Relaxed structures from a DFT study of TaF adsorbed on Si-terminated TaSi2(10-12)

They can include metastable forms and reference structures, such as a clean host or a free molecule. Learned potentials proposed many of the starting structures, and made any amorphous part.

A slab (FSi60Ta28), relaxed in rev-vdW-DF2 with the first 45 atoms held:
89
Lattice="14.3049 0 0 -4.6427 10.6756 0 0 0 22.5" pbc="T T F"
Si 10.787 1.638 6
Si 6.519 2.264 6.038
Si -0.298 5.197 6
Si 9.74 5.822 6.038
Si 2.923 8.755 6
Si -1.344 9.381 6.038
Si 13.721 0.529 6.488
Si 2.636 4.087 6.488
Si 5.857 7.646 6.488
Ta 8.317 0.564 6.88
Si 4.068 1.101 6.86
Ta 11.538 4.123 6.88
Si 7.289 4.66 6.86
Ta 0.454 7.681 6.88
Si 10.509 8.218 6.86
Ta 0.257 3.004 7.31
Ta 3.478 6.563 7.31
Ta 6.698 10.121 7.31
Ta 1.67 0.107 7.74
Ta 4.891 3.665 7.74
Ta 8.112 7.224 7.74
Si 9.069 3.049 7.759
Si -2.015 6.607 7.759
Si 1.205 10.166 7.759
Si 12.182 1.921 8.132
Si 1.098 5.48 8.132
Si 4.319 9.038 8.132
Si 6.761 2.045 8.581
Si 2.493 2.671 8.62
Si 9.981 5.604 8.581
Si 5.714 6.229 8.62
Si -1.103 9.162 8.581
Si 8.935 9.788 8.62
Si 9.695 0.936 9.069
Si -1.389 4.494 9.069
Si 1.831 8.053 9.069
Si 0.042 1.508 9.442
Si 3.263 5.067 9.442
Si 6.483 8.625 9.442
Ta 4.291 0.971 9.461
Ta 7.512 4.53 9.461
Ta 10.733 8.088 9.461
Ta 10.536 3.411 9.891
Ta -0.548 6.97 9.891
Ta 2.672 10.528 9.891
Ta 11.948 0.528 10.319
Si 5.048 3.438 10.311
Ta 0.869 4.045 10.297
Si 8.26 6.998 10.313
Ta 4.079 7.635 10.316
Si -2.814 10.554 10.31
Si 8.183 2.321 10.706
Si 11.383 5.869 10.697
Si 0.314 9.443 10.72
Si 2.716 2.445 11.236
Si 12.767 3.056 11.171
Si 1.7 6.645 11.182
Si 4.914 10.209 11.181
Si 5.921 6.017 11.264
Si 9.139 9.574 11.262
Si 5.644 1.35 11.721
Si 8.875 4.912 11.712
Si -2.201 8.474 11.71
Ta 0.305 1.409 12.016
Ta 3.501 4.963 12.023
Si -0.737 5.453 11.952
Ta 6.729 8.529 12.029
Si 2.522 9.041 12.218
Si 10.405 1.933 12.252
Ta 3.315 0.228 12.394
Ta 6.55 3.785 12.385
Ta 9.765 7.345 12.402
Ta 7.901 0.912 12.849
Ta 11.164 4.504 12.887
Ta 0.031 7.973 12.854
Si 12.22 0.322 12.954
Si 1.093 3.873 12.957
Si 4.348 7.413 12.951
Si 4.129 2.678 13.229
Si 7.378 6.232 13.244
Si -3.704 9.792 13.235
Si 12.988 2.812 13.599
Si 8.861 3.318 13.625
Si 1.75 6.197 13.616
Si 4.925 9.796 13.593
Si 0.986 10.413 13.629
Si -2.352 6.89 13.711
Ta -0.558 5.271 14.536
F -0.375 5.006 16.398

A slab (FSi60Ta28), relaxed in rev-vdW-DF2 with the first 45 atoms held:
89
Lattice="14.3049 0 0 -4.6427 10.6756 0 0 0 22.5" pbc="T T F"
Si 10.787 1.638 6
Si 6.519 2.264 6.038
Si -0.298 5.197 6
Si 9.74 5.822 6.038
Si 2.923 8.755 6
Si -1.344 9.381 6.038
Si 13.721 0.529 6.488
Si 2.636 4.087 6.488
Si 5.857 7.646 6.488
Ta 8.317 0.564 6.88
Si 4.068 1.101 6.86
Ta 11.538 4.123 6.88
Si 7.289 4.66 6.86
Ta 0.454 7.681 6.88
Si 10.509 8.218 6.86
Ta 0.257 3.004 7.31
Ta 3.478 6.563 7.31
Ta 6.698 10.121 7.31
Ta 1.67 0.107 7.74
Ta 4.891 3.665 7.74
Ta 8.112 7.224 7.74
Si 9.069 3.049 7.759
Si -2.015 6.607 7.759
Si 1.205 10.166 7.759
Si 12.182 1.921 8.132
Si 1.098 5.48 8.132
Si 4.319 9.038 8.132
Si 6.761 2.045 8.581
Si 2.493 2.671 8.62
Si 9.981 5.604 8.581
Si 5.714 6.229 8.62
Si -1.103 9.162 8.581
Si 8.935 9.788 8.62
Si 9.695 0.936 9.069
Si -1.389 4.494 9.069
Si 1.831 8.053 9.069
Si 0.042 1.508 9.442
Si 3.263 5.067 9.442
Si 6.483 8.625 9.442
Ta 4.291 0.971 9.461
Ta 7.512 4.53 9.461
Ta 10.733 8.088 9.461
Ta 10.536 3.411 9.891
Ta -0.548 6.97 9.891
Ta 2.672 10.528 9.891
Ta 11.944 0.509 10.301
Si 5.041 3.44 10.308
Ta 0.856 4.068 10.295
Si 8.274 7.02 10.316
Ta 4.083 7.624 10.329
Si -2.814 10.564 10.311
Si 8.186 2.315 10.699
Si 11.403 5.875 10.697
Si 0.316 9.443 10.698
Si 5.962 6.006 11.117
Si 12.777 3.078 11.169
Si 1.693 6.619 11.168
Si 4.921 10.178 11.185
Si 2.702 2.47 11.27
Si 9.14 9.605 11.264
Si 8.896 4.93 11.613
Si 5.644 1.365 11.713
Si -2.196 8.486 11.707
Ta 0.295 1.419 12.03
Ta 3.533 4.967 12.045
Ta 6.732 8.5 12.03
Si 10.409 1.926 12.195
Si -0.688 5.468 12.208
Si 2.49 9.055 12.172
Ta 9.811 7.366 12.345
Ta 3.327 0.237 12.379
Ta 6.552 3.779 12.38
Ta 7.91 0.883 12.819
Ta 0.055 8.023 12.839
Si 1.14 3.851 12.935
Ta 11.113 4.479 12.87
Si 12.211 0.24 12.953
Si 4.322 7.406 13.002
Si -3.705 9.778 13.234
Si 4.16 2.654 13.256
Si 6.404 6.173 13.44
Si 12.756 2.62 13.577
Si 1.741 6.25 13.584
Si -2.189 6.868 13.639
Si 4.839 9.717 13.605
Si 1.004 10.433 13.623
Si 8.769 3.126 13.739
Ta 8.755 5.59 14.209
F 9.03 6.206 15.967
